Relaxed point defects in MgWN2 (P63/mmc)

Each is one defect in a periodic cell, named by the atoms that it adds and removes. Nearby atoms may have rearranged, and its site needn't be the most stable one. Unless it was free, the lattice is the bulk crystal's, which may come from another functional.

One W vacancy (Mg24N48W23, charge -3, atomic moments summing to 0.9 μB), loosely relaxed in r2SCAN+rVV10:
95
Lattice="8.7117 5.0297 0 0 10.0595 0 0 0 10.5439" pbc="T T T"
Mg 2.902 5.003 0.017
Mg 5.831 5.046 0.019
Mg 1.45 7.518 0.003
Mg 4.331 7.559 0.02
Mg 7.236 7.558 0.007
Mg 8.71 10.031 0.021
Mg 5.782 10.073 0.018
Mg 7.283 12.587 0.017
Mg 1.457 2.456 0.131
Mg 0.052 10.087 0.136
Mg 2.853 10.09 0.128
N 1.454 4.161 1.337
N 4.383 4.214 1.331
N 2.901 6.667 1.329
N 5.775 6.726 1.328
N 8.612 6.772 1.32
N 1.462 9.091 1.314
N 4.321 9.242 1.34
N 7.222 9.241 1.326
N 8.707 11.703 1.33
N 3.03 11.802 1.307
N 5.837 11.754 1.331
N 7.276 14.258 1.329
W 2.938 3.32 2.633
W 5.837 3.372 2.633
W 1.449 5.828 2.634
W 4.356 5.874 2.633
W 7.286 5.905 2.633
W 8.661 8.334 2.634
W 0.034 8.384 2.633
W 2.835 8.36 2.633
W 5.769 8.404 2.633
W 7.259 10.898 2.633
W 4.341 10.961 2.633
N 1.455 4.161 3.93
N 4.383 4.213 3.935
N 2.902 6.667 3.938
N 5.777 6.725 3.938
N 8.613 6.771 3.947
N 4.322 9.242 3.926
N 7.223 9.241 3.94
N 8.708 11.703 3.936
N 5.838 11.754 3.936
N 7.276 14.257 3.937
N 1.462 9.091 3.952
N 3.03 11.802 3.959
Mg 1.457 2.456 5.135
Mg 0.051 10.087 5.131
Mg 2.853 10.09 5.138
Mg 2.902 5.002 5.25
Mg 5.831 5.046 5.247
Mg 4.331 7.559 5.246
Mg 8.71 10.031 5.245
Mg 5.782 10.073 5.248
Mg 7.283 12.587 5.25
Mg 4.382 2.532 5.268
Mg 1.45 7.517 5.264
Mg 7.237 7.557 5.26
N 1.451 0.839 6.597
N 0.001 3.351 6.605
N 2.9 3.352 6.606
N 5.816 3.36 6.602
N 1.45 5.859 6.601
N 4.354 5.868 6.6
N 7.263 5.868 6.605
N -0.001 8.387 6.605
N 2.902 8.386 6.606
N 5.798 8.388 6.602
N 4.352 10.898 6.606
N 7.259 10.898 6.6
W 0.002 1.676 7.905
W 2.903 1.676 7.905
W 1.451 4.183 7.905
W 4.357 4.193 7.905
W 7.268 4.197 7.905
W -0.001 6.705 7.905
W 2.905 6.705 7.905
W 5.806 6.707 7.905
W 1.452 9.222 7.905
W 4.348 9.226 7.905
W 7.259 9.223 7.905
W 5.81 11.736 7.905
N 1.451 0.838 9.213
N 0.001 3.351 9.205
N 2.9 3.352 9.204
N 5.816 3.36 9.208
N 1.45 5.86 9.209
N 4.354 5.868 9.21
N 7.263 5.869 9.205
N -0.001 8.387 9.205
N 2.903 8.386 9.205
N 5.798 8.388 9.208
N 4.353 10.898 9.204
N 7.259 10.898 9.21
Mg 4.382 2.533 10.541

One interstitial N atom (Mg24N49W24, charge +1), loosely relaxed in r2SCAN+rVV10:
97
Lattice="8.7117 5.0297 0 0 10.0595 0 0 0 10.5439" pbc="T T T"
Mg 5.808 5.042 0.009
Mg 2.921 5.056 0
Mg 1.447 7.54 0.002
Mg 4.319 7.549 0.004
Mg 2.902 10.071 0.01
Mg 5.787 10.086 -0.001
Mg 4.391 12.579 0.005
Mg 7.262 12.57 0.002
N 0.663 1.735 1.271
N 1.465 4.225 1.331
N 8.056 6.769 1.269
N 7.241 9.252 1.331
N 8.71 11.737 1.342
N 4.351 4.177 1.353
N 2.891 6.695 1.351
N 5.709 6.685 1.382
N 1.475 9.201 1.361
N 4.358 9.21 1.35
N 3.004 11.713 1.383
N 5.821 11.727 1.35
N 7.241 14.232 1.359
W 2.923 3.349 2.646
W 1.446 5.864 2.642
W 0 8.376 2.648
W 5.782 8.383 2.647
W 8.706 8.404 2.601
W 7.263 10.893 2.641
W 7.152 5.793 2.701
W 4.322 5.852 2.662
W 2.91 8.352 2.657
W 1.559 10.82 2.707
W 4.39 10.885 2.662
W 5.802 13.385 2.657
N 0 1.664 3.898
N 1.446 4.166 3.925
N -0.001 6.693 3.942
N 7.263 9.198 3.927
N 4.349 4.174 3.952
N 2.886 6.685 3.956
N 5.774 6.707 3.969
N 1.462 9.177 3.975
N 4.364 9.203 3.955
N 2.943 11.737 3.971
N 5.824 11.719 3.957
N 7.25 14.209 3.972
Mg 1.448 2.509 5.275
Mg 2.898 5.022 5.282
Mg 5.797 5.019 5.3
Mg 1.445 7.531 5.288
Mg 4.344 7.54 5.291
Mg 7.262 7.539 5.275
Mg 2.914 10.048 5.3
Mg 5.81 10.053 5.283
Mg 8.711 10.052 5.27
Mg 4.366 12.571 5.29
Mg 7.264 12.561 5.287
Mg 8.71 15.08 5.282
N 1.449 0.841 6.601
N 2.906 3.359 6.601
N 1.447 5.87 6.605
N 4.35 5.872 6.606
N 7.259 5.87 6.602
N 2.897 8.383 6.61
N 5.801 8.389 6.601
N 8.71 8.386 6.599
N 4.358 10.901 6.606
N 7.26 10.899 6.605
N 5.811 13.412 6.609
N 8.71 13.412 6.613
W -0.001 1.68 7.902
W 2.909 1.681 7.897
W 1.454 4.202 7.895
W 4.366 4.201 7.902
W 7.26 4.194 7.907
W 2.901 6.709 7.909
W 5.801 6.71 7.896
W 1.45 9.224 7.907
W 4.345 9.23 7.903
W 7.257 9.231 7.895
W 5.811 11.74 7.909
W 8.711 11.738 7.91
N 1.456 0.84 9.2
N 2.949 3.383 9.184
N 5.812 3.361 9.212
N 1.452 5.87 9.208
N 4.357 5.876 9.208
N 7.252 5.869 9.2
N 2.895 8.39 9.212
N 5.76 8.412 9.184
N 8.71 8.395 9.199
N 4.351 10.907 9.208
N 7.256 10.899 9.208
N 8.71 13.413 9.214
Mg 1.581 2.619 10.381
Mg 7.129 7.647 10.381
Mg 8.71 10.067 10.538
Mg 8.711 15.065 10.508

One interstitial N atom (Mg24N49W24, charge -3), loosely relaxed in r2SCAN+rVV10:
97
Lattice="8.7117 5.0297 0 0 10.0595 0 0 0 10.5439" pbc="T T T"
Mg 4.386 2.533 0.003
Mg 2.914 5.026 0.034
Mg 5.803 5.043 0.032
Mg 1.45 7.507 0.002
Mg 4.345 7.54 0.035
Mg 5.805 10.07 0.035
Mg 8.699 10.053 0.033
Mg 7.266 12.564 0.034
N 1.425 0.835 0.595
N 1.45 4.19 1.345
N 4.381 4.218 1.344
N 7.261 4.194 1.343
N 2.915 6.672 1.35
N 5.773 6.715 1.347
N 7.234 9.248 1.348
N 5.842 11.744 1.348
N 8.701 11.7 1.343
N 8.428 6.877 1.45
N 1.46 8.902 1.448
N 4.358 9.22 1.351
N 3.172 11.889 1.444
W 1.444 0.839 2.429
W 2.941 3.385 2.668
W 5.825 3.364 2.664
W 1.45 5.848 2.666
W 4.355 5.867 2.668
W 7.21 5.89 2.669
W 2.911 8.334 2.675
W 5.792 8.392 2.668
W 8.668 8.419 2.673
W 4.397 10.916 2.672
W 7.26 10.9 2.668
W 8.704 13.363 2.667
N 2.911 1.684 3.949
N 8.704 6.711 3.945
N 1.449 9.212 3.947
N 1.451 4.209 3.977
N 4.37 4.206 3.983
N 7.245 4.184 3.974
N 2.91 6.686 3.985
N 5.785 6.711 3.987
N 4.371 9.214 3.98
N 7.242 9.24 3.987
N 5.826 11.741 3.982
N 8.705 11.716 3.985
Mg 0.013 0.009 5.197
Mg 1.451 2.499 5.197
Mg 2.888 10.069 5.197
Mg 4.355 2.516 5.251
Mg 0 5.028 5.271
Mg 2.902 5.028 5.27
Mg 5.809 5.03 5.269
Mg 1.451 7.546 5.252
Mg 4.353 7.548 5.271
Mg 7.26 7.544 5.252
Mg 5.804 10.061 5.271
Mg 7.26 12.577 5.268
N 1.452 0.839 6.503
N 2.909 3.368 6.587
N 5.806 3.354 6.608
N 1.449 5.868 6.609
N 4.353 5.87 6.61
N 7.244 5.866 6.586
N 2.911 8.372 6.587
N 5.805 8.384 6.608
N 8.705 8.397 6.587
N 4.369 10.897 6.587
N 7.256 10.898 6.61
N 8.7 13.4 6.587
W 0.008 1.672 7.84
W 2.901 1.675 7.839
W 1.452 9.225 7.839
W 1.453 4.19 7.895
W 4.361 4.195 7.907
W 0 6.7 7.907
W 2.902 6.701 7.907
W 5.805 6.709 7.905
W 4.355 9.222 7.896
W 7.255 9.221 7.905
W 5.811 11.739 7.907
W 7.26 14.25 7.894
N 1.456 10.897 8.936
N 2.908 3.35 9.195
N 5.816 3.359 9.21
N 1.45 5.856 9.211
N 4.354 5.87 9.219
N 7.259 5.874 9.193
N 0.004 8.379 9.194
N 2.897 8.383 9.194
N 5.795 8.389 9.21
N 8.708 8.379 9.194
N 4.352 10.903 9.195
N 7.257 10.896 9.219
Mg 1.452 2.612 10.51
Mg 8.614 4.973 10.495
Mg 7.227 7.563 10.541
Mg 2.977 10.014 10.517

One interstitial N atom (Mg24N49W24, charge -2, atomic moments summing to 0.8 μB), loosely relaxed in r2SCAN+rVV10:
97
Lattice="8.7117 5.0297 0 0 10.0595 0 0 0 10.5439" pbc="T T T"
Mg 2.912 5.03 0.026
Mg 5.802 5.04 0.025
Mg 4.348 7.539 0.026
Mg 5.808 10.068 0.026
Mg 8.7 10.057 0.025
Mg 7.263 12.565 0.026
N 1.437 0.838 0.579
N 1.45 4.187 1.348
N 4.378 4.217 1.348
N 7.263 4.194 1.347
N 5.776 6.715 1.35
N 5.838 11.743 1.35
N 8.701 11.704 1.349
N 2.913 6.677 1.35
N 4.352 9.223 1.351
N 7.236 9.243 1.35
N 3.161 1.825 1.459
N 8.444 6.862 1.461
N 1.454 8.92 1.461
W 1.449 0.837 2.453
W 2.948 3.382 2.672
W 5.824 3.364 2.663
W 1.451 5.848 2.664
W 4.354 5.869 2.666
W 7.212 5.894 2.673
W 2.903 8.328 2.676
W 5.79 8.393 2.665
W 8.664 8.411 2.674
W 4.401 10.925 2.674
W 7.258 10.898 2.666
W 8.708 13.359 2.672
N 2.917 1.686 3.938
N 8.699 6.713 3.938
N 1.45 9.204 3.939
N 1.451 4.2 3.97
N 4.371 4.208 3.98
N 7.252 4.187 3.97
N 2.909 6.685 3.982
N 5.784 6.713 3.982
N 4.36 9.219 3.97
N 7.242 9.238 3.982
N 5.828 11.742 3.98
N 8.704 11.713 3.98
Mg 0.006 0.004 5.213
Mg 1.451 2.506 5.213
Mg 2.894 10.065 5.213
Mg 4.359 2.519 5.264
Mg -0.001 5.028 5.275
Mg 2.902 5.028 5.275
Mg 5.809 5.031 5.275
Mg 1.45 7.539 5.264
Mg 4.353 7.547 5.275
Mg 7.255 7.547 5.264
Mg 5.804 10.06 5.275
Mg 7.26 12.576 5.275
N 1.451 0.839 6.501
N 2.909 3.368 6.587
N 5.807 3.355 6.608
N 1.449 5.866 6.608
N 4.353 5.87 6.61
N 7.243 5.867 6.586
N 2.91 8.371 6.586
N 5.804 8.384 6.607
N 8.704 8.397 6.586
N 4.369 10.898 6.586
N 7.256 10.898 6.61
N 8.701 13.4 6.587
W 0.005 1.673 7.839
W 2.901 1.675 7.839
W 1.452 9.225 7.839
W 1.452 4.191 7.894
W 4.361 4.195 7.907
W 7.26 4.191 7.894
W -0.001 6.7 7.907
W 2.902 6.701 7.907
W 5.804 6.709 7.905
W 4.355 9.222 7.894
W 7.255 9.222 7.906
W 5.812 11.74 7.907
N 1.454 10.897 8.937
N 2.909 3.35 9.193
N 5.815 3.359 9.21
N 1.449 5.857 9.211
N 4.354 5.87 9.22
N 7.258 5.875 9.192
N 0.004 8.379 9.193
N 2.896 8.382 9.193
N 5.796 8.389 9.21
N 8.705 8.379 9.192
N 4.353 10.905 9.193
N 7.257 10.897 9.22
Mg 4.381 2.531 10.54
Mg 1.453 2.617 10.495
Mg 8.616 4.975 10.488
Mg 1.45 7.514 10.54
Mg 7.232 7.56 10.536
Mg 2.986 10.012 10.499

One interstitial Mg atom (Mg25N48W24, charge +1, atomic moments summing to 0.8 μB), loosely relaxed in r2SCAN+rVV10:
97
Lattice="8.7117 5.0297 0 0 10.0595 0 0 0 10.5439" pbc="T T T"
Mg 4.344 2.508 0.004
Mg 5.723 5.017 0.011
Mg 2.932 5.108 0.012
Mg 4.408 7.479 0.01
Mg 7.262 7.542 0
Mg 1.451 7.556 0.003
Mg 5.888 10.046 0.01
Mg 8.677 10.14 0.011
Mg 7.205 12.512 0.011
Mg 1.458 10.9 0.441
N 4.332 4.184 1.349
N 2.909 6.727 1.346
N 5.821 6.694 1.343
N 8.706 6.71 1.348
N 7.277 9.216 1.343
N 5.793 11.722 1.346
N 8.707 11.76 1.349
N 7.205 4.162 1.36
N 1.45 4.255 1.362
N 1.459 9.223 1.364
N 4.412 9.188 1.362
N 2.908 11.731 1.368
W 5.79 3.344 2.654
W 0.002 3.369 2.658
W 2.89 3.362 2.665
W 1.451 5.888 2.654
W 4.358 5.871 2.651
W 7.247 5.858 2.658
W 2.92 8.383 2.661
W 5.824 8.374 2.655
W 4.364 10.884 2.662
W 7.258 10.894 2.651
W 8.697 13.42 2.664
W 1.466 10.89 2.8
N 4.348 4.196 3.949
N 2.908 6.71 3.949
N 5.807 11.731 3.95
N 8.704 11.741 3.949
N 2.934 1.695 3.996
N 1.449 4.21 3.955
N 7.242 4.185 3.954
N 5.807 6.702 3.951
N 8.692 6.718 3.985
N 1.451 9.186 3.995
N 4.37 9.213 3.957
N 7.264 9.224 3.951
Mg 1.451 2.526 5.29
Mg 4.361 2.519 5.28
Mg 2.905 5.033 5.272
Mg 5.801 5.031 5.271
Mg 8.7 5.024 5.29
Mg 1.451 7.537 5.28
Mg 4.356 7.541 5.272
Mg 7.255 7.546 5.276
Mg 2.912 10.054 5.292
Mg 5.811 10.06 5.272
Mg 8.707 10.063 5.271
Mg 7.256 12.571 5.272
N 1.448 0.839 6.592
N 2.907 3.359 6.599
N 5.806 3.352 6.597
N 1.45 5.868 6.596
N 4.353 5.866 6.599
N 7.247 5.869 6.595
N 2.904 8.373 6.597
N 5.807 8.382 6.593
N 8.703 8.391 6.594
N 4.362 10.9 6.597
N 7.259 10.899 6.599
N 8.707 13.404 6.599
W 1.448 4.2 7.881
W 4.359 4.193 7.897
W 7.249 4.189 7.881
W 2.902 6.7 7.896
W 5.8 6.712 7.895
W 8.699 6.712 7.881
W 1.452 9.213 7.885
W 4.364 9.215 7.881
W 7.249 9.223 7.895
W 2.909 11.738 7.886
W 5.81 11.738 7.896
W 8.711 11.73 7.897
N 1.442 0.84 9.135
N 2.928 3.377 9.191
N 5.808 3.355 9.205
N 1.449 5.865 9.205
N 4.353 5.868 9.199
N 7.219 5.882 9.189
N 2.909 8.344 9.189
N 5.801 8.385 9.206
N 8.677 8.41 9.188
N 4.39 10.91 9.191
N 7.257 10.898 9.199
N 8.702 13.377 9.191
Mg 1.442 2.969 10.43
Mg 8.322 4.811 10.43
Mg 3.298 9.827 10.432

One interstitial W atom (Mg24N48W25, charge +4), loosely relaxed in r2SCAN+rVV10:
97
Lattice="8.7117 5.0297 0 0 10.0595 0 0 0 10.5439" pbc="T T T"
W 0.47 0.626 0.05
Mg 1.665 2.783 0.024
Mg 2.9 5.116 0.01
Mg 4.334 7.579 0.007
Mg 7.206 7.651 0.024
Mg 5.785 9.979 0.004
Mg 4.412 12.606 0.015
Mg 5.563 5.171 0.134
Mg 7.18 12.068 0.106
N 0.002 6.724 1.348
N 2.896 6.746 1.349
N 1.407 9.334 1.276
N 2.925 1.713 1.358
N 4.319 4.209 1.385
N 1.459 4.251 1.374
N 5.801 6.756 1.372
N 4.364 9.236 1.358
N 7.258 9.265 1.367
N 5.76 11.724 1.393
N 7.133 4.201 1.469
N 8.637 6.834 1.454
W 2.897 8.41 2.632
W 1.447 0.885 2.679
W 2.9 3.388 2.67
W 5.768 3.366 2.707
W 1.449 5.909 2.651
W 4.337 5.907 2.671
W 7.214 5.897 2.704
W 5.797 8.413 2.665
W 8.7 8.449 2.686
W 4.345 10.92 2.666
W 7.251 10.918 2.679
W 8.681 13.443 2.651
N 2.902 1.7 3.948
N 0.004 6.74 3.936
N 2.899 6.749 3.938
N 1.451 9.247 3.918
N 4.338 9.235 3.943
N 1.457 4.23 3.957
N 4.337 4.223 3.969
N 7.251 4.209 3.978
N 5.791 6.74 3.968
N 8.708 6.744 3.973
N 7.256 9.249 3.964
N 5.797 11.739 3.968
Mg 0.028 0.016 5.26
Mg 1.479 2.536 5.283
Mg 4.378 2.527 5.286
Mg 0.025 5.043 5.28
Mg 2.927 5.049 5.285
Mg 5.818 5.049 5.285
Mg 1.477 7.554 5.254
Mg 4.374 7.556 5.283
Mg 7.278 7.56 5.287
Mg 2.928 10.068 5.271
Mg 5.824 10.061 5.284
Mg 7.276 12.569 5.264
N 0.054 8.361 6.545
N 0.051 3.346 6.624
N 2.962 3.372 6.617
N 1.507 5.854 6.599
N 4.407 5.875 6.629
N 7.304 5.892 6.605
N 2.958 8.376 6.595
N 5.847 8.365 6.621
N 1.513 10.905 6.586
N 4.414 10.897 6.606
N 7.293 10.87 6.598
N 5.841 13.407 6.598
W 7.326 14.231 7.786
W 0.066 1.676 7.885
W 1.509 4.194 7.905
W 4.418 4.203 7.918
W 0.051 6.666 7.857
W 2.95 6.708 7.903
W 5.849 6.71 7.923
W 1.519 9.188 7.852
W 4.406 9.216 7.9
W 7.31 9.196 7.902
W 5.87 11.724 7.9
W 3.003 11.754 7.877
N 0.068 8.284 9.086
N 1.635 10.881 9.101
N 0.061 3.343 9.22
N 2.994 3.384 9.198
N 1.487 5.869 9.191
N 4.384 5.891 9.21
N 2.934 8.395 9.197
N 5.835 8.373 9.209
N 7.308 10.821 9.172
N 4.43 10.911 9.196
N 5.925 13.419 9.234
N 7.42 5.847 9.27
Mg 7.537 14.148 10.212
Mg 0.062 4.998 10.541
Mg 1.444 7.566 10.519
Mg 3.095 10.07 10.536

One interstitial W atom (Mg24N48W25, charge +2), loosely relaxed in r2SCAN+rVV10:
97
Lattice="8.7117 5.0297 0 0 10.0595 0 0 0 10.5439" pbc="T T T"
Mg 1.538 2.553 0.006
Mg 4.503 2.6 0.032
Mg 0.025 4.989 0.019
Mg 2.88 5.05 0.007
Mg 7.266 7.542 0.026
Mg 1.453 7.554 0.026
Mg 4.33 7.587 0.02
Mg 5.812 10.031 0.007
Mg 2.977 10.115 0.006
N 6.453 3.726 0.776
W 7.934 4.581 1.266
N 0.012 1.587 1.374
N 2.928 1.691 1.371
N 1.449 4.181 1.365
N 4.261 4.245 1.416
N 0.009 6.696 1.411
N 2.891 6.722 1.371
N 5.801 6.718 1.412
N 4.343 9.225 1.365
N 7.268 9.201 1.368
N 1.382 9.269 1.378
N 5.806 11.63 1.418
W 0.01 3.36 2.675
W 2.901 3.369 2.671
W 5.824 3.363 2.669
W 1.46 5.842 2.676
W 4.327 5.889 2.674
W 2.917 8.389 2.678
W 5.791 8.402 2.674
W 1.499 10.922 2.695
W 4.368 10.886 2.672
W 7.264 10.856 2.674
W 7.234 6.017 2.914
W 0.122 8.283 2.914
N 0.068 1.721 4.03
N 2.939 1.697 3.96
N 1.46 4.186 3.96
N 4.356 4.209 3.951
N 2.895 6.717 3.965
N 5.708 6.754 4.026
N 4.359 9.23 3.96
N 7.266 9.205 3.966
N 1.526 9.257 4.031
N 8.701 11.625 4.025
N 5.825 11.726 3.95
N 7.263 14.251 4.084
Mg 0.028 0.017 5.341
Mg 1.493 2.538 5.301
Mg 4.378 2.529 5.271
Mg 0.013 5.005 5.312
Mg 2.914 5.046 5.291
Mg 5.795 5.037 5.319
Mg 1.483 7.528 5.336
Mg 4.341 7.57 5.313
Mg 7.26 7.58 5.335
Mg 2.944 10.085 5.302
Mg 5.827 10.061 5.292
Mg 7.259 12.56 5.319
N 1.502 0.869 6.589
N 0.025 3.379 6.608
N 2.925 3.384 6.591
N 5.811 3.356 6.568
N 1.469 5.87 6.62
N 4.352 5.898 6.609
N 7.27 5.897 6.602
N 0.029 8.381 6.603
N 2.936 8.394 6.609
N 5.818 8.398 6.62
N 4.392 10.901 6.591
N 7.283 10.881 6.609
W 0.037 1.726 7.859
W 2.977 1.719 7.875
W 1.476 4.206 7.919
W 4.367 4.207 7.871
W 7.257 4.191 7.861
W 0.024 6.699 7.897
W 2.908 6.728 7.915
W 5.811 6.731 7.898
W 1.511 9.23 7.862
W 4.381 9.234 7.92
W 7.28 9.214 7.916
W 5.827 11.738 7.871
N 1.631 0.942 9.127
N 5.8 3.35 9.058
N 0.029 3.341 9.222
N 2.956 3.379 9.204
N 1.454 5.882 9.224
N 4.316 5.915 9.188
N 7.249 5.902 9.171
N 0.023 8.364 9.174
N 2.906 8.415 9.224
N 5.818 8.38 9.224
N 7.28 10.843 9.188
N 4.402 10.932 9.205
Mg 0.212 0.133 9.91
Mg 5.65 5.188 10.406
Mg 7.32 12.361 10.404

One interstitial W atom (Mg24N48W25, charge +3, atomic moments summing to 1 μB), loosely relaxed in r2SCAN+rVV10:
97
Lattice="8.7117 5.0297 0 0 10.0595 0 0 0 10.5439" pbc="T T T"
Mg 4.419 2.553 0.014
Mg 1.644 2.739 0.016
Mg 2.883 5.102 0.005
Mg 4.334 7.592 0.001
Mg 5.82 9.984 0.001
W 0.61 0.491 0.134
Mg 5.525 5.196 0.114
Mg 7.215 12.146 0.099
N 2.963 1.718 1.39
N 1.47 4.232 1.369
N 4.33 4.204 1.383
N 0.019 6.712 1.354
N 2.909 6.735 1.353
N 5.811 6.75 1.367
N 8.681 6.797 1.443
N 4.378 9.234 1.363
N 7.271 9.243 1.361
N 1.474 9.252 1.37
N 5.785 11.723 1.387
N 7.156 4.173 1.463
W 1.472 0.873 2.705
W 0 3.402 2.677
W 2.919 3.38 2.675
W 5.785 3.359 2.706
W 1.461 5.894 2.655
W 4.35 5.897 2.673
W 7.232 5.887 2.695
W 2.918 8.393 2.651
W 5.814 8.405 2.662
W 4.371 10.918 2.675
W 7.267 10.905 2.674
W 8.699 13.421 2.671
N 0.013 6.721 3.947
N 2.911 6.732 3.948
N 1.468 9.232 3.949
N 0.005 1.709 3.972
N 2.925 1.7 3.964
N 1.461 4.219 3.957
N 4.349 4.219 3.971
N 7.26 4.203 3.978
N 5.804 6.733 3.963
N 4.359 9.229 3.951
N 7.268 9.24 3.96
N 5.816 11.734 3.971
Mg 0.025 0.015 5.263
Mg 1.476 2.539 5.286
Mg 4.38 2.529 5.288
Mg 0.023 5.041 5.283
Mg 2.924 5.049 5.287
Mg 5.814 5.05 5.278
Mg 1.477 7.55 5.266
Mg 4.373 7.558 5.286
Mg 7.275 7.564 5.282
Mg 2.932 10.067 5.281
Mg 5.826 10.064 5.286
Mg 7.277 12.569 5.267
N 0.043 8.366 6.55
N 0.034 3.362 6.61
N 2.949 3.38 6.608
N 1.492 5.862 6.6
N 4.381 5.883 6.614
N 7.284 5.9 6.576
N 2.941 8.387 6.601
N 5.83 8.389 6.61
N 1.498 10.914 6.574
N 4.404 10.905 6.603
N 7.285 10.882 6.599
N 5.823 13.412 6.585
W 7.298 14.249 7.772
W 0.043 1.691 7.865
W 1.493 4.196 7.903
W 4.399 4.213 7.91
W 0.036 6.679 7.865
W 2.929 6.72 7.903
W 5.83 6.721 7.897
W 1.494 9.211 7.854
W 4.389 9.231 7.901
W 7.293 9.208 7.901
W 5.855 11.736 7.901
W 2.98 11.767 7.87
N 0.03 8.308 9.11
N 1.567 10.927 9.059
N 0.047 3.337 9.215
N 2.979 3.384 9.2
N 1.469 5.874 9.197
N 4.357 5.905 9.203
N 7.3 5.871 9.189
N 2.917 8.413 9.206
N 5.826 8.378 9.206
N 7.296 10.84 9.184
N 4.418 10.926 9.198
N 5.905 13.44 9.225
Mg 7.491 14.272 10.183
Mg 0.048 4.988 10.54
Mg 1.444 7.552 10.521
Mg 7.241 7.582 10.538
Mg 3.13 10.099 10.542

One interstitial W atom (Mg24N48W25, charge +1, atomic moments summing to 0.9 μB), loosely relaxed in r2SCAN+rVV10:
97
Lattice="8.7117 5.0297 0 0 10.0595 0 0 0 10.5439" pbc="T T T"
Mg 1.529 2.547 0.016
Mg 4.505 2.602 0.04
Mg 0.026 4.991 0.028
Mg 2.882 5.047 0.016
Mg 7.27 7.542 0.033
Mg 1.455 7.556 0.033
Mg 4.334 7.587 0.029
Mg 5.81 10.033 0.015
Mg 2.968 10.11 0.017
N 6.47 3.737 0.772
W 7.945 14.643 1.268
N 0.008 1.614 1.372
N 2.92 1.686 1.37
N 1.451 4.18 1.364
N 4.258 4.229 1.414
N 0.023 6.69 1.408
N 2.9 6.718 1.367
N 5.806 6.732 1.409
N 4.344 9.226 1.364
N 7.268 9.21 1.365
N 1.404 9.254 1.374
N 5.792 11.634 1.414
W 1.485 0.857 2.693
W 5.793 3.345 2.667
W 0.006 3.365 2.68
W 2.897 3.362 2.676
W 1.468 5.841 2.679
W 4.336 5.883 2.677
W 2.918 8.384 2.682
W 5.792 8.409 2.678
W 4.36 10.889 2.675
W 7.263 10.871 2.674
W 7.23 6.049 2.907
W 0.145 8.268 2.906
N 0.065 1.728 4.038
N 2.93 1.691 3.968
N 1.46 4.187 3.969
N 4.352 4.206 3.966
N 2.903 6.71 3.973
N 5.705 6.761 4.039
N 4.358 9.231 3.969
N 7.264 9.218 3.973
N 1.529 9.252 4.039
N 8.705 11.62 4.037
N 5.819 11.724 3.964
N 7.261 14.25 4.07
Mg 0.021 0.013 5.322
Mg 1.492 2.537 5.299
Mg 4.377 2.528 5.267
Mg 0.013 5.005 5.31
Mg 2.917 5.043 5.288
Mg 5.8 5.035 5.303
Mg 1.482 7.524 5.329
Mg 4.34 7.57 5.311
Mg 7.257 7.581 5.328
Mg 2.942 10.085 5.299
Mg 5.826 10.064 5.288
Mg 7.259 12.565 5.302
N 1.499 0.867 6.587
N 0.024 3.38 6.608
N 2.924 3.383 6.593
N 5.81 3.355 6.566
N 1.472 5.869 6.62
N 4.353 5.897 6.609
N 7.27 5.898 6.594
N 0.03 8.379 6.595
N 2.937 8.392 6.609
N 5.818 8.402 6.62
N 4.391 10.901 6.593
N 7.281 10.883 6.609
W 0.035 1.726 7.856
W 2.975 1.718 7.876
W 1.476 4.206 7.92
W 4.368 4.206 7.872
W 7.259 4.191 7.855
W 0.024 6.697 7.893
W 2.91 6.726 7.916
W 5.812 6.731 7.893
W 1.511 9.227 7.857
W 4.381 9.235 7.92
W 7.28 9.217 7.917
W 5.827 11.738 7.872
N 1.628 0.94 9.125
N 5.802 3.35 9.057
N 0.028 3.343 9.221
N 2.954 3.376 9.206
N 1.456 5.881 9.224
N 4.32 5.914 9.191
N 7.245 5.909 9.157
N 0.026 8.352 9.158
N 2.908 8.414 9.222
N 5.819 8.381 9.224
N 7.281 10.846 9.19
N 4.399 10.931 9.207
Mg 0.203 0.122 9.895
Mg 5.66 5.191 10.412
Mg 7.326 12.367 10.412
